Relaxed surfaces of Zr2CuSb3 (P-4m2)

Miller indices refer to the conventional cell with roughly a = 3.9 Å, c = 8.6 Å. A slab's termination, or an adsorbate's site, needn't be the most stable one. Unless it was free, the lattice is the bulk crystal's, which may come from another functional.

A (001) slab (2 Cu, 6 Sb and 4 Zr atoms), relaxed in PBEsol:
12
Lattice="3.8754 0 0 0 3.8754 0 0 0 30.0276" pbc="T T F"
Sb 0 1.938 7.654
Zr 1.938 0 8.492
Cu 0 0 10.668
Sb 1.938 1.938 10.755
Zr 0 1.938 12.979
Sb 1.938 0 13.972
Sb 0 1.938 16.056
Zr 1.938 0 17.049
Sb 1.938 1.938 19.273
Cu 0 0 19.36
Zr 0 1.938 21.535
Sb 1.938 0 22.374
